Relaxed structures: Cmcm SnSe(010) on P63/mmc WSe2(0001)

5 cells of SnSe(010) on 9 of WSe2(0001), with [101] along [1-100]; the film is strained by −1.0% and −4.8% in the plane and +1.6% along its normal. The learned potential PET-MAD placed the film on the substrate, for up to three pairs of terminations. DFT then relaxed up to 6 Å on each side of the interface, with the rest of the substrate held and the rest of the film rigid, and the same atoms of each slab alone.

The interface (112 Se, 40 Sn and 36 W atoms), relaxed in r2SCAN+rVV10:
188
Lattice="0 5.7146 0 -14.8469 -2.8573 0 0 0 60.48" pbc="T T F"
Se -13.191 -1.912 6.556
Se -14.841 0.946 6.556
Se -11.541 0.946 6.556
Se -8.242 0.946 6.556
Se -4.942 0.946 6.556
Se -1.643 0.946 6.556
Se -9.892 3.803 6.556
Se -6.592 3.803 6.556
Se -3.293 3.803 6.556
W -14.843 -0.959 8.219
W -11.544 -0.959 8.219
W -8.245 -0.959 8.219
W -13.194 1.898 8.219
W -9.894 1.898 8.219
W -6.595 1.898 8.219
W -3.296 1.898 8.219
W -4.945 4.755 8.219
W -1.646 4.755 8.219
Se -13.193 -1.912 9.88
Se -14.843 0.945 9.88
Se -11.544 0.945 9.88
Se -8.245 0.945 9.88
Se -4.945 0.945 9.88
Se -1.646 0.945 9.88
Se -9.894 3.803 9.88
Se -6.595 3.802 9.88
Se -3.296 3.803 9.88
Se -11.548 -0.952 13.196
Se -8.248 -0.952 13.196
Se -4.949 -0.952 13.196
Se -13.197 1.905 13.196
Se -9.898 1.905 13.196
Se -6.599 1.905 13.196
Se -3.299 1.905 13.196
Se 0 1.905 13.196
Se -1.65 4.762 13.196
W -13.197 -1.905 14.862
W -9.898 -1.905 14.862
W -11.548 0.952 14.862
W -8.248 0.952 14.862
W -4.949 0.952 14.862
W -1.65 0.952 14.862
W -6.599 3.81 14.862
W -3.299 3.81 14.862
W 0 3.81 14.862
Se -11.548 -0.952 16.528
Se -8.248 -0.952 16.528
Se -4.949 -0.952 16.528
Se -13.197 1.905 16.528
Se -9.898 1.905 16.528
Se -6.599 1.905 16.528
Se -3.299 1.905 16.528
Se 0 1.905 16.528
Se -1.65 4.762 16.528
Se -13.197 -1.905 19.738
Se -9.898 -1.905 19.738
Se -11.548 0.952 19.738
Se -8.248 0.952 19.738
Se -4.949 0.952 19.738
Se -1.65 0.952 19.738
Se -6.599 3.81 19.738
Se -3.299 3.81 19.738
Se 0 3.81 19.738
W -11.548 -0.952 21.404
W -8.248 -0.952 21.404
W -4.949 -0.952 21.404
W -13.197 1.905 21.404
W -9.898 1.905 21.404
W -6.599 1.905 21.404
W -3.299 1.905 21.404
W 0 1.905 21.404
W -1.65 4.762 21.404
Se -13.197 -1.905 23.07
Se -9.898 -1.905 23.07
Se -11.548 0.952 23.07
Se -8.248 0.952 23.07
Se -4.949 0.952 23.07
Se -1.65 0.952 23.07
Se -6.599 3.81 23.07
Se -3.299 3.81 23.07
Se 0 3.81 23.07
Se -8.249 -0.962 26.349
Se -13.2 1.897 26.347
Se -9.902 1.898 26.348
Se -6.604 1.896 26.348
Se -3.304 1.898 26.349
Se -0.004 1.895 26.35
Se -4.95 4.755 26.348
Se -1.651 4.754 26.348
Se -11.55 -0.96 26.35
W -13.2 -1.916 28.017
W -11.552 0.948 28.014
W -8.255 0.943 28.015
W -4.956 0.945 28.015
W -1.656 0.941 28.016
W -9.899 3.8 28.016
W -6.597 3.799 28.015
W -3.299 3.804 28.014
W -0.001 3.8 28.014
Se -11.549 -0.956 29.677
Se -8.245 -0.963 29.68
Se -13.2 1.894 29.688
Se -9.905 1.896 29.686
Se -6.609 1.893 29.684
Se -3.308 1.901 29.679
Se -0.006 1.894 29.678
Se -4.946 4.755 29.682
Se -1.648 4.752 29.686
Sn -2.89 0.439 32.864
Sn -14.774 0.473 32.859
Sn -8.831 0.467 32.859
Sn -11.798 3.286 32.869
Sn -5.863 3.308 32.86
Se -14.616 -2.386 33.2
Se -11.647 0.448 33.196
Se -5.704 0.461 33.192
Se -8.684 3.324 33.198
Se -2.75 3.308 33.194
Se -14.625 0.456 35.587
Se -8.686 0.454 35.587
Se -2.744 0.452 35.593
Se -11.657 3.308 35.598
Se -5.718 3.312 35.588
Sn -14.783 -2.409 35.938
Sn -11.818 0.432 35.936
Sn -5.876 0.441 35.931
Sn -8.849 3.301 35.936
Sn -2.909 3.294 35.934
Sn -10.203 -0.909 38.8
Sn -13.173 1.949 38.8
Sn -7.234 1.949 38.8
Sn -1.295 1.949 38.8
Sn -4.264 4.806 38.8
Se -13.165 -0.905 39.149
Se -7.226 -0.905 39.149
Se -10.195 1.952 39.149
Se -4.256 1.952 39.149
Se -1.287 4.809 39.149
Se -10.193 -0.903 41.545
Se -13.162 1.954 41.545
Se -7.224 1.954 41.545
Se -1.285 1.954 41.545
Se -4.254 4.811 41.545
Sn -13.169 -0.91 41.894
Sn -7.231 -0.91 41.894
Sn -10.2 1.947 41.894
Sn -4.261 1.948 41.894
Sn -1.292 4.805 41.894
Sn -14.657 0.52 44.764
Sn -8.719 0.52 44.764
Sn -2.78 0.52 44.764
Sn -11.688 3.377 44.764
Sn -5.749 3.377 44.764
Se -14.649 -2.334 45.113
Se -11.68 0.523 45.113
Se -5.741 0.523 45.113
Se -8.71 3.381 45.113
Se -2.772 3.381 45.113
Se -14.647 0.525 47.509
Se -8.708 0.525 47.509
Se -2.77 0.525 47.509
Se -11.678 3.382 47.509
Se -5.739 3.382 47.509
Sn -14.654 -2.338 47.858
Sn -11.685 0.519 47.858
Sn -5.746 0.519 47.858
Sn -8.715 3.376 47.858
Sn -2.776 3.376 47.858
Sn -10.412 -0.93 50.745
Sn -13.381 1.928 50.745
Sn -7.442 1.928 50.745
Sn -1.503 1.928 50.745
Sn -4.473 4.785 50.745
Se -13.193 -0.931 51.127
Se -7.255 -0.931 51.127
Se -10.224 1.926 51.127
Se -4.285 1.926 51.127
Se -1.316 4.784 51.127
Se -10.199 -0.94 53.476
Se -13.168 1.917 53.476
Se -7.23 1.917 53.476
Se -1.291 1.917 53.476
Se -4.26 4.775 53.476
Sn -13.323 -0.952 53.859
Sn -7.385 -0.952 53.859
Sn -10.354 1.906 53.859
Sn -4.415 1.906 53.859
Sn -1.446 4.763 53.859

The strained slab of Cmcm SnSe(010) alone (40 Se and 40 Sn atoms), relaxed in r2SCAN+rVV10:
80
Lattice="0 5.7146 0 -14.8469 -2.8573 0 0 0 34.56" pbc="T T F"
Sn -14.746 0.416 6.741
Sn -8.808 0.414 6.74
Sn -2.869 0.415 6.741
Sn -11.777 3.272 6.741
Sn -5.838 3.271 6.741
Se -14.563 -2.45 7.172
Se -11.593 0.409 7.172
Se -5.655 0.408 7.172
Se -8.624 3.265 7.173
Se -2.685 3.265 7.171
Se -14.562 0.396 9.46
Se -8.623 0.397 9.459
Se -2.684 0.396 9.459
Se -11.592 3.255 9.46
Se -5.654 3.255 9.459
Sn -14.743 -2.458 9.893
Sn -11.774 0.398 9.894
Sn -5.835 0.397 9.894
Sn -8.804 3.255 9.894
Sn -2.865 3.256 9.893
Sn -10.038 -1.084 12.764
Sn -13.007 1.773 12.764
Sn -7.069 1.773 12.764
Sn -1.13 1.773 12.764
Sn -4.099 4.63 12.764
Se -12.999 -1.081 13.113
Se -7.06 -1.081 13.113
Se -10.03 1.776 13.113
Se -4.091 1.776 13.113
Se -1.122 4.634 13.113
Se -10.028 -1.079 15.509
Se -12.997 1.778 15.509
Se -7.058 1.778 15.509
Se -1.12 1.778 15.509
Se -4.089 4.636 15.509
Sn -13.004 -1.085 15.858
Sn -7.065 -1.085 15.858
Sn -10.035 1.772 15.858
Sn -4.096 1.772 15.858
Sn -1.127 4.629 15.858
Sn -14.492 0.345 18.728
Sn -8.553 0.345 18.728
Sn -2.615 0.345 18.728
Sn -11.523 3.202 18.728
Sn -5.584 3.202 18.728
Se -14.484 -2.51 19.077
Se -11.514 0.348 19.077
Se -5.576 0.348 19.077
Se -8.545 3.205 19.077
Se -2.606 3.205 19.077
Se -14.482 0.35 21.473
Se -8.543 0.35 21.473
Se -2.604 0.35 21.473
Se -11.512 3.207 21.473
Se -5.574 3.207 21.473
Sn -14.489 -2.514 21.822
Sn -11.519 0.343 21.822
Sn -5.581 0.343 21.822
Sn -8.55 3.201 21.822
Sn -2.611 3.201 21.822
Sn -10.246 -1.105 24.709
Sn -13.216 1.752 24.709
Sn -7.277 1.752 24.709
Sn -1.338 1.752 24.709
Sn -4.308 4.609 24.709
Se -13.028 -1.107 25.091
Se -7.089 -1.107 25.091
Se -10.059 1.751 25.091
Se -4.12 1.751 25.091
Se -1.15 4.608 25.091
Se -10.034 -1.115 27.44
Se -13.003 1.742 27.44
Se -7.064 1.742 27.44
Se -1.126 1.742 27.44
Se -4.095 4.599 27.44
Sn -13.158 -1.127 27.823
Sn -7.219 -1.127 27.823
Sn -10.189 1.73 27.823
Sn -4.25 1.73 27.823
Sn -1.28 4.587 27.823
